Relaxed structures: Fr4K2ICl5

Hydrostatic pressure was applied to Fr4K2ICl5. The atoms and the lattice relaxed at each pressure.

Fr4K2ICl5 (P-3m1), relaxed in HSE06 (VASP):
{"group": "P-3m1", "cell": {"a": 4.959, "c": 24.549}, "sites": [["Cl", "1b", 0, 0, 0.5], ["Cl", "2d", "1/3", "2/3", 0.1532], ["Cl", "2d", "1/3", "2/3", 0.6735], ["Fr", "2c", 0, 0, 0.2399], ["Fr", "2d", "1/3", "2/3", 0.4132], ["I", "1a", 0, 0, 0], ["K", "2d", "1/3", "2/3", 0.9147]]}

Fr4K2ICl5 (P-3m1), at 2 GPa, relaxed in HSE06 (VASP):
{"group": "P-3m1", "cell": {"a": 4.743, "c": 23.863}, "sites": [["Cl", "1b", 0, 0, 0.5], ["Cl", "2d", "1/3", "2/3", 0.1506], ["Cl", "2d", "1/3", "2/3", 0.6746], ["Fr", "2c", 0, 0, 0.2382], ["Fr", "2d", "1/3", "2/3", 0.4127], ["I", "1a", 0, 0, 0], ["K", "2d", "1/3", "2/3", 0.9149]]}

Fr4K2ICl5 (P-3m1), at 2 GPa, relaxed in PBEsol (VASP):
{"group": "P-3m1", "cell": {"a": 4.664, "c": 23.515}, "sites": [["Cl", "1b", 0, 0, 0.5], ["Cl", "2d", "1/3", "2/3", 0.15], ["Cl", "2d", "1/3", "2/3", 0.675], ["Fr", "2c", 0, 0, 0.2376], ["Fr", "2d", "1/3", "2/3", 0.4125], ["I", "1a", 0, 0, 0], ["K", "2d", "1/3", "2/3", 0.9147]]}

Fr4K2ICl5 (P-3m1), at 2 GPa, relaxed in r2SCAN (VASP):
{"group": "P-3m1", "cell": {"a": 4.703, "c": 24.034}, "sites": [["Cl", "1b", 0, 0, 0.5], ["Cl", "2d", "1/3", "2/3", 0.1485], ["Cl", "2d", "1/3", "2/3", 0.6757], ["Fr", "2c", 0, 0, 0.2365], ["Fr", "2d", "1/3", "2/3", 0.4121], ["I", "1a", 0, 0, 0], ["K", "2d", "1/3", "2/3", 0.9155]]}

Fr4K2ICl5 (P-3m1), at 4 GPa, relaxed in HSE06 (VASP):
{"group": "P-3m1", "cell": {"a": 4.58, "c": 23.678}, "sites": [["Cl", "1b", 0, 0, 0.5], ["Cl", "2d", "1/3", "2/3", 0.1489], ["Cl", "2d", "1/3", "2/3", 0.6754], ["Fr", "2c", 0, 0, 0.2369], ["Fr", "2d", "1/3", "2/3", 0.4123], ["I", "1a", 0, 0, 0], ["K", "2d", "1/3", "2/3", 0.9153]]}

Fr4K2ICl5 (P-3m1), at 4 GPa, relaxed in PBEsol (VASP):
{"group": "P-3m1", "cell": {"a": 4.467, "c": 23.786}, "sites": [["Cl", "1b", 0, 0, 0.5], ["Cl", "2d", "1/3", "2/3", 0.1488], ["Cl", "2d", "1/3", "2/3", 0.6755], ["Fr", "2c", 0, 0, 0.2368], ["Fr", "2d", "1/3", "2/3", 0.4123], ["I", "1a", 0, 0, 0], ["K", "2d", "1/3", "2/3", 0.9153]]}

Fr4K2ICl5 (P-3m1), at 4 GPa, relaxed in r2SCAN (VASP):
{"group": "P-3m1", "cell": {"a": 4.494, "c": 24.359}, "sites": [["Cl", "1b", 0, 0, 0.5], ["Cl", "2d", "1/3", "2/3", 0.1476], ["Cl", "2d", "1/3", "2/3", 0.676], ["Fr", "2c", 0, 0, 0.236], ["Fr", "2d", "1/3", "2/3", 0.412], ["I", "1a", 0, 0, 0], ["K", "2d", "1/3", "2/3", 0.916]]}

Fr4K2ICl5 (P-3m1), at 6 GPa, relaxed in HSE06 (VASP):
{"group": "P-3m1", "cell": {"a": 4.39, "c": 24.186}, "sites": [["Cl", "1b", 0, 0, 0.5], ["Cl", "2d", "1/3", "2/3", 0.1488], ["Cl", "2d", "1/3", "2/3", 0.6755], ["Fr", "2c", 0, 0, 0.2368], ["Fr", "2d", "1/3", "2/3", 0.4123], ["I", "1a", 0, 0, 0], ["K", "2d", "1/3", "2/3", 0.9156]]}

Fr4K2ICl5 (P-3m1), at 6 GPa, relaxed in PBEsol (VASP):
{"group": "P-3m1", "cell": {"a": 4.249, "c": 24.602}, "sites": [["Cl", "1b", 0, 0, 0.5], ["Cl", "2d", "1/3", "2/3", 0.1493], ["Cl", "2d", "1/3", "2/3", 0.6753], ["Fr", "2c", 0, 0, 0.2371], ["Fr", "2d", "1/3", "2/3", 0.4124], ["I", "1a", 0, 0, 0], ["K", "2d", "1/3", "2/3", 0.9157]]}

Fr4K2ICl5 (P-3m1), at 6 GPa, relaxed in r2SCAN (VASP):
{"group": "P-3m1", "cell": {"a": 4.293, "c": 25.006}, "sites": [["Cl", "1b", 0, 0, 0.5], ["Cl", "2d", "1/3", "2/3", 0.148], ["Cl", "2d", "1/3", "2/3", 0.6758], ["Fr", "2c", 0, 0, 0.2362], ["Fr", "2d", "1/3", "2/3", 0.4121], ["I", "1a", 0, 0, 0], ["K", "2d", "1/3", "2/3", 0.9163]]}
